Relaxed structures: CsZnAs

Films of CsZnAs with (11-20) faces were cut to different thicknesses. Each has the bulk's composition, and bare surfaces. Indices refer to the conventional cell of the ordered crystal (P-6m2). The in-plane lattice was held at the bulk's, and all atoms relaxed.

CsZnAs (P-6m2), relaxed in HSE06:
{"group": "P-6m2", "cell": {"a": 4.279, "c": 5.9}, "sites": [["As", "1d", "1/3", "2/3", 0.5], ["Cs", "1e", "2/3", "1/3", 0], ["Zn", "1b", 0, 0, 0.5]]}

CsZnAs (P-6m2), relaxed in r2SCAN+SOC:
{"group": "P-6m2", "cell": {"a": 4.245, "c": 5.895}, "sites": [["As", "1d", "1/3", "2/3", 0.5], ["Cs", "1e", "2/3", "1/3", 0], ["Zn", "1b", 0, 0, 0.5]]}

The (11-20) surface of CsZnAs (P-6m2), 4.2 Å film, relaxed in HSE06:
6
Lattice="5.8986 0 0 0 7.4108 0 0 0 15.1112" pbc="T T F"
Cs 0 4.139 5.612
As 2.949 6.193 6.182
Zn 2.949 0.785 7.341
Zn 2.949 4.49 7.77
As 2.949 2.487 8.93
Cs 0 0.433 9.5

The (11-20) surface of CsZnAs (P-6m2), 4.2 Å film, relaxed in PBEsol:
6
Lattice="5.7683 0 0 0 7.3136 0 0 0 15.1112" pbc="T T F"
Cs 0 3.921 5.813
As 2.884 6.181 6.192
Zn 2.884 0.869 7.316
Zn 2.884 4.525 7.795
As 2.884 2.524 8.919
Cs 0 0.264 9.298

The (11-20) surface of CsZnAs (P-6m2), 4.2 Å film, relaxed in r2SCAN:
6
Lattice="5.8963 0 0 0 7.3533 0 0 0 15.1112" pbc="T T F"
Cs 0 3.896 5.801
As 2.948 6.243 6.204
Zn 2.948 0.891 7.327
Zn 2.948 4.568 7.784
As 2.948 2.566 8.907
Cs 0 0.22 9.31

The (11-20) surface of CsZnAs (P-6m2), 4.2 Å film, relaxed in r2SCAN+SOC:
6
Lattice="5.896 0 0 0 7.3531 0 0 0 15.1112" pbc="T T F"
Cs 0 3.897 5.801
As 2.948 6.242 6.204
Zn 2.948 0.89 7.327
Zn 2.948 4.567 7.784
As 2.948 2.566 8.907
Cs 0 0.22 9.31

The (11-20) surface of CsZnAs (P-6m2), 6.3 Å film, relaxed in HSE06:
9
Lattice="5.8986 0 0 0 7.4108 0 0 0 17.2225" pbc="T T F"
Cs 0 3.949 5.948
As 2.949 6.08 6.314
Zn 2.949 0.85 7.083
As 2.949 2.677 8.611
Zn 2.949 5.282 8.611
Cs 0 7.337 8.611
Zn 2.949 0.85 10.139
As 2.949 6.08 10.909
Cs 0 3.949 11.274

The (11-20) surface of CsZnAs (P-6m2), 6.3 Å film, relaxed in PBEsol:
9
Lattice="5.7683 0 0 0 7.3136 0 0 0 17.2225" pbc="T T F"
Cs 0 3.84 6.064
As 2.884 6.003 6.328
Zn 2.884 0.849 7.116
As 2.884 2.688 8.611
Zn 2.884 5.248 8.611
Cs 0 7.247 8.611
Zn 2.884 0.849 10.107
As 2.884 6.003 10.894
Cs 0 3.84 11.158

The (11-20) surface of CsZnAs (P-6m2), 6.3 Å film, relaxed in r2SCAN:
9
Lattice="5.8963 0 0 0 7.3533 0 0 0 17.2225" pbc="T T F"
Cs 0 3.855 5.995
As 2.948 6.053 6.328
Zn 2.948 0.858 7.107
As 2.948 2.687 8.611
Zn 2.948 5.266 8.611
Cs 0 7.28 8.611
Zn 2.948 0.858 10.115
As 2.948 6.053 10.895
Cs 0 3.855 11.227

The (11-20) surface of CsZnAs (P-6m2), 6.3 Å film, relaxed in r2SCAN+SOC:
9
Lattice="5.896 0 0 0 7.3531 0 0 0 17.2225" pbc="T T F"
Cs 0 3.856 5.996
As 2.948 6.052 6.328
Zn 2.948 0.858 7.107
As 2.948 2.687 8.611
Zn 2.948 5.266 8.611
Cs 0 7.28 8.611
Zn 2.948 0.858 10.115
As 2.948 6.052 10.895
Cs 0 3.856 11.227

The (11-20) surface of CsZnAs (P-6m2), 8.4 Å film, relaxed in HSE06:
12
Lattice="5.8986 0 0 0 7.4108 0 0 0 19.3337" pbc="T T F"
Cs 0 3.969 5.822
As 2.949 6.07 6.289
Zn 2.949 0.806 7.122
Zn 2.949 5.089 8.495
As 2.949 2.587 8.644
Cs 0 0.006 8.709
Cs 0 3.712 10.624
As 2.949 6.292 10.69
Zn 2.949 1.383 10.839
Zn 2.949 4.512 12.211
As 2.949 2.365 13.044
Cs 0 0.264 13.511

The (11-20) surface of CsZnAs (P-6m2), 8.4 Å film, relaxed in PBEsol:
12
Lattice="5.7683 0 0 0 7.3136 0 0 0 19.3337" pbc="T T F"
Cs 0 3.831 5.979
As 2.884 5.983 6.327
Zn 2.884 0.805 7.142
Zn 2.884 5.056 8.527
As 2.884 2.583 8.642
Cs 0 0.027 8.724
Cs 0 3.684 10.609
As 2.884 6.24 10.691
Zn 2.884 1.399 10.807
Zn 2.884 4.462 12.192
As 2.884 2.326 13.007
Cs 0 0.175 13.355

The (11-20) surface of CsZnAs (P-6m2), 8.4 Å film, relaxed in r2SCAN:
12
Lattice="5.8963 0 0 0 7.3533 0 0 0 19.3337" pbc="T T F"
Cs 0 3.85 5.902
As 2.948 6.036 6.318
Zn 2.948 0.816 7.139
Zn 2.948 5.072 8.512
As 2.948 2.59 8.642
Cs 0 0.019 8.707
Cs 0 3.696 10.627
As 2.948 6.266 10.691
Zn 2.948 1.396 10.821
Zn 2.948 4.492 12.194
As 2.948 2.359 13.015
Cs 0 0.174 13.432

The (11-20) surface of CsZnAs (P-6m2), 8.4 Å film, relaxed in r2SCAN+SOC:
12
Lattice="5.896 0 0 0 7.3531 0 0 0 19.3337" pbc="T T F"
Cs 0 3.85 5.903
As 2.948 6.036 6.319
Zn 2.948 0.816 7.139
Zn 2.948 5.072 8.513
As 2.948 2.59 8.642
Cs 0 0.019 8.706
Cs 0 3.696 10.627
As 2.948 6.266 10.691
Zn 2.948 1.396 10.821
Zn 2.948 4.492 12.195
As 2.948 2.359 13.015
Cs 0 0.174 13.431

The (11-20) surface of CsZnAs (P-6m2), 10.6 Å film, relaxed in HSE06:
15
Lattice="5.8986 0 0 0 7.4108 0 0 0 21.4449" pbc="T T F"
Cs 0 3.949 5.83
As 2.949 6.063 6.288
Zn 2.949 0.807 7.106
Zn 2.949 5.096 8.507
As 2.949 2.59 8.63
Cs 0 7.384 8.606
Zn 2.949 1.253 10.722
Cs 0 3.756 10.722
As 2.949 6.203 10.722
As 2.949 2.59 12.815
Cs 0 7.384 12.839
Zn 2.949 5.096 12.938
Zn 2.949 0.807 14.339
As 2.949 6.063 15.157
Cs 0 3.949 15.614

The (11-20) surface of CsZnAs (P-6m2), 10.6 Å film, relaxed in PBEsol:
15
Lattice="5.7683 0 0 0 7.3136 0 0 0 21.4449" pbc="T T F"
Cs 0 3.815 5.996
As 2.884 5.977 6.327
Zn 2.884 0.799 7.15
Zn 2.884 5.054 8.532
As 2.884 2.579 8.656
Cs 0 7.301 8.654
Zn 2.884 1.252 10.722
Cs 0 3.732 10.722
As 2.884 6.134 10.722
As 2.884 2.579 12.789
Cs 0 7.301 12.791
Zn 2.884 5.054 12.913
Zn 2.884 0.799 14.295
As 2.884 5.977 15.118
Cs 0 3.815 15.449

The (11-20) surface of CsZnAs (P-6m2), 10.6 Å film, relaxed in r2SCAN:
15
Lattice="5.8963 0 0 0 7.3533 0 0 0 21.4449" pbc="T T F"
Cs 0 3.832 5.91
As 2.948 6.026 6.319
Zn 2.948 0.808 7.138
Zn 2.948 5.075 8.524
As 2.948 2.587 8.644
Cs 0 7.337 8.625
Zn 2.948 1.257 10.722
Cs 0 3.745 10.722
As 2.948 6.169 10.722
As 2.948 2.587 12.801
Cs 0 7.337 12.82
Zn 2.948 5.075 12.921
Zn 2.948 0.808 14.307
As 2.948 6.026 15.126
Cs 0 3.832 15.535

The (11-20) surface of CsZnAs (P-6m2), 10.6 Å film, relaxed in r2SCAN+SOC:
15
Lattice="5.896 0 0 0 7.3531 0 0 0 21.4449" pbc="T T F"
Cs 0 3.832 5.912
As 2.948 6.025 6.319
Zn 2.948 0.808 7.138
Zn 2.948 5.075 8.525
As 2.948 2.587 8.644
Cs 0 7.336 8.624
Zn 2.948 1.257 10.722
Cs 0 3.745 10.722
As 2.948 6.169 10.722
As 2.948 2.587 12.801
Cs 0 7.336 12.82
Zn 2.948 5.075 12.92
Zn 2.948 0.808 14.307
As 2.948 6.025 15.126
Cs 0 3.832 15.533
